Relaxed surfaces of InAs3O9 (Cc)

Miller indices refer to the conventional cell with roughly a = 14.1 Å, b = 6.9 Å, c = 10.0 Å, beta = 128.0°. A slab's termination, or an adsorbate's site, needn't be the most stable one. Unless it was free, the lattice is the bulk crystal's, which may come from another functional.

A (111) slab (18 As, 6 In and 54 O atoms), relaxed in r2SCAN with the first 31 atoms held:
78
Lattice="7.8337 0 0 2.5521 11.8884 0 0 0 27.2394" pbc="T T F"
O 8.228 1.983 11.273
O 3.495 8.936 11.576
O 3.72 4.712 11.863
O 8.391 7.161 11.907
O 5.623 11.227 11.853
O 5.759 6.493 12.619
As 7.971 2.076 12.885
O 6.26 1.818 13.086
As 7.243 7.029 13.074
O 8.212 3.781 13.228
As 3.148 9.001 13.278
O 9.433 9.81 13.303
O 3.64 1.842 13.771
In 4.125 5.685 13.754
O 2.932 7.451 13.784
O 7.001 8.582 13.816
O 0.94 1.074 13.916
In 5.304 11.778 13.887
O 4.258 9.918 14.066
As 5.108 2.402 14.248
O 7.362 11.21 14.197
O 5.281 4.028 14.41
O 7.962 6.196 14.429
As 8.102 9.775 14.447
As 8.678 4.632 14.681
O 2.48 4.743 14.75
O 5.221 6.59 15.376
O 5.77 1.655 15.679
O 7.898 3.946 15.956
O 8.547 9.32 15.966
O 5.385 11.768 16.01
O 6.315 4.4 7.21
O 6.246 8.84 7.272
O 3.53 2.319 7.623
O 0.883 1.79 8.494
As 2.44 2.293 8.82
As 6.159 4.368 8.846
As 5.788 9.161 8.782
O 4.039 8.937 8.966
O 5.899 10.903 9.12
O 4.659 5.229 9.257
O 5.957 2.858 9.565
O 7.371 5.261 9.61
O 9.224 8.992 9.596
In 7.13 1.137 9.723
O 2.244 3.832 9.656
In 8.265 7.112 9.833
O 2.441 6.451 9.99
O 6.508 8.296 10.018
As 2.864 9.58 10.052
O 2.945 11.229 10.094
O 3.072 1.468 10.257
As 3.291 5.062 10.291
O 5.474 0.069 10.51
As 6.37 11.83 10.504
O 2.715 11.234 16.844
As 5.126 6.799 16.995
O 5.486 8.493 17.183
As 4.262 11.686 17.219
O 3.86 2.631 17.336
As 5.442 1.901 17.39
O 3.45 6.556 17.421
In 8.823 10.387 17.743
O 1.495 1.358 17.942
In 7.757 4.599 17.922
O 5.374 0.368 18.016
O 6.035 5.823 17.979
O 6.519 2.884 18.166
O 8.701 6.522 18.253
O 2.325 8.904 18.44
O 1.756 3.893 18.638
As 2.341 7.243 18.642
O 4.882 10.779 18.563
As 2.653 2.48 18.679
As 5.692 9.226 18.793
O 7.314 9.561 18.939
O 4.928 8.296 19.877
O 3.387 1.988 20.016

A (010) slab (18 As, 6 In and 54 O atoms), relaxed in r2SCAN with the first 30 atoms held:
78
Lattice="10.0372 0 0 1.3609 11.0945 0 0 0 24.6316" pbc="T T F"
O 0.609 1.092 10.499
O 5.543 6.99 10.599
O 10.562 6.99 10.601
O 5.628 1.092 10.701
O 4.869 4.024 10.978
As 1.229 8.422 11.009
As 2.06 1.524 11.142
O 7.919 2.442 11.271
As 8.679 4.012 11.334
O 6.981 9.337 11.329
O 7.655 5.295 11.353
O 3.018 0.334 11.743
O 10.049 9.455 11.705
In 5.7 5.547 12.205
O 2.459 8.273 12.253
In 5.019 0 12.427
O 1.778 2.726 12.379
O 9.369 3.908 12.927
O 3.698 5.882 12.889
O 6.301 3.79 13.302
As 9.36 9.559 13.297
O 8.335 10.842 13.279
O 8.6 7.99 13.361
As 2.74 7.071 13.489
As 0.549 2.874 13.622
O 5.55 9.572 13.654
O 6.308 6.64 13.931
O 4.862 1.443 14.033
O 9.881 1.443 14.03
O 1.29 6.64 14.132
O 1.273 4.645 6.147
O 1.094 4.173 7.267
As 5.924 3.23 7.652
O 9.615 6.741 7.842
As 9.018 8.352 7.983
O 2.857 10.44 7.955
O 5.745 1.614 8.231
O 4.322 3.961 8.227
O 3.069 7.558 8.2
As 3.436 9.041 8.716
O 8.038 0.86 9.038
O 7.482 7.977 8.968
O 6.963 3.474 9.108
In 0.733 5.61 9.078
O 10.172 9.109 9.095
In 11.144 10.986 9.07
O 5.057 9.357 9.264
As 6.859 1.809 9.808
As 3.704 3.985 9.819
O 2.84 2.447 9.893
O 2.579 5.199 9.883
O 9.903 4.087 10.203
As 6.32 8.379 10.157
O 2.385 9.434 10.204
O 1.705 3.887 14.427
O 10.584 9.634 14.428
As 5.64 2.832 14.475
O 3.521 7.994 14.739
O 3.26 10.746 14.748
As 7.54 7.356 14.824
As 4.385 9.532 14.812
O 4.377 3.81 15.368
O 9.491 3.562 15.536
O 7.643 9.022 15.524
In 0.053 0.063 15.554
In 10.463 5.439 15.561
O 8.719 6.407 15.594
O 6.801 2.429 15.664
As 2.755 3.494 15.915
O 2.388 2.011 16.431
O 6.425 7.161 16.4
O 5.003 9.508 16.405
As 8.338 2.804 16.649
O 2.177 4.893 16.677
O 8.935 1.194 16.79
As 6.604 8.777 16.98
O 1.775 9.72 17.364
O 1.953 10.192 18.484

A (110) slab (12 As, 4 In and 36 O atoms), relaxed in r2SCAN with the first 18 atoms held:
52
Lattice="7.8337 0 0 -2.2753 8.3576 0 0 0 25.7629" pbc="T T F"
O 0.394 0.46 10.9
O -0.569 4.003 11.392
As 3.275 3.691 11.654
O 2.534 5.064 12.141
In 0.476 5.711 12.15
As -2.138 8.108 12.35
O 3.985 7.784 12.398
O 3.72 2.548 12.754
O -1.336 6.728 12.756
O 1.364 7.468 13.007
O 0.379 1.067 13.485
As 2.832 7.723 13.697
O 0.557 4.66 13.994
O 5.759 3.728 14.287
O 5.281 0.701 14.637
O 3.495 6.369 14.577
In 4.125 2.467 14.879
As -0.59 3.972 14.946
O 6.202 5.812 6.302
As -1.252 6.132 7.817
O 0.4 6.899 7.772
O 3.374 2.777 8.002
O 0.729 1.823 8.502
O -1.161 4.571 8.746
O 2.907 7.793 8.716
O 5.687 7.055 8.88
As 2.312 2.081 8.98
In 7.012 0.521 9.117
As 1.324 7.491 9.12
O 2.878 0.575 9.736
O 5.888 2.134 9.84
As 6.182 3.738 10.163
O 1.027 6.348 10.269
O 2.175 2.942 10.556
O 4.629 4.348 10.733
As 0.891 1.116 15.11
O 2.505 1.186 15.384
O 0.062 2.515 15.72
O 2.873 3.961 15.728
O -2.059 8.096 15.74
As 3.001 5.563 16.027
O -0.856 4.91 16.41
O 1.469 6.294 16.424
O 5.062 2.338 16.922
O 4.038 5.943 17.276
As 0.366 5.464 17.572
In 5.519 7.305 17.579
As 5.157 1.008 17.873
O 6.715 0.565 18.308
O -0.562 6.653 18.336
O 1.141 4.371 18.447
O 3.922 0.22 18.522

A (11-2) slab (18 As, 6 In and 54 O atoms), relaxed in r2SCAN with the first 31 atoms held:
78
Lattice="7.8337 0 0 3.7373 12.4604 0 0 0 27.2858" pbc="T T F"
As 3.147 7.04 11.544
O 6.272 10.051 11.585
O 6.669 6.274 11.851
O 4.295 8.173 11.855
O 4.533 12.364 11.966
O 1.11 2.624 12.226
In 4.214 10.269 12.195
O 6.012 1.418 12.286
As 1.575 1.056 12.841
O 3.211 0.971 12.94
O 2.905 6.066 12.963
O 4.451 3.828 13.358
O 10.235 10.056 13.36
As 6.886 6.533 13.46
O 7.232 8.225 13.66
In 4.856 1.809 14.025
As 4.006 5.258 14.043
O 5.102 10.081 14.141
O 7.995 5.613 14.244
O 7.722 10.761 14.223
O 5.337 6.382 14.255
O 0.859 1.063 14.425
As 9.433 10.919 14.51
As 6.57 9.523 14.62
O 5.952 0.066 14.668
O 6.49 2.804 15
As 7.974 2.272 15.458
O 3.265 5.282 15.5
O 3.663 1.505 15.765
O 1.288 3.405 15.77
O 9.36 7.595 15.881
O 7.177 11.127 6.248
As 7.592 11.813 7.625
O 3.969 1.026 7.726
O 4.012 4.67 8.064
O 9.231 11.152 8.13
O 4.049 7.469 8.328
In 3.461 2.82 8.586
As 4.604 6.067 8.901
O 6.28 5.812 9.038
O 6.63 11.316 9.054
O 7.519 8.707 9.444
O 1.631 2.347 9.456
O 6.371 0.632 9.678
As 9.89 11.365 9.701
O 3.413 10.564 10.104
In 7.769 6.698 10.171
As 7.157 10.122 10.219
O 6.991 3.117 10.291
O 4.378 2.506 10.383
O 8.977 4.878 10.509
O 3.893 5.813 10.546
As 8.693 3.265 10.615
As 5.854 1.904 10.759
O 8.616 10.98 10.797
O 9.5 7.571 11.015
In 9.048 5.534 16.092
O 9.883 10.263 16.051
O 6.702 9.093 16.204
O 5.786 11.691 16.476
O 7.822 1.2 16.834
O 3.985 8.404 16.815
O 6.048 6.178 16.893
As 10.022 8.701 16.933
As 3.958 1.927 17.377
As 1.314 0.305 17.543
O 3.826 3.675 17.539
In 5.366 9.972 17.687
As 5.033 7.06 17.79
O 2.356 1.512 18.145
O 9.317 5.107 18.066
O 5.192 1.272 18.16
O 9.584 8.959 18.451
O 3.814 6.229 18.639
O 4.495 11.674 18.691
As 2.953 4.638 18.751
O 5.649 8.267 18.802
O 3.003 4.068 20.239
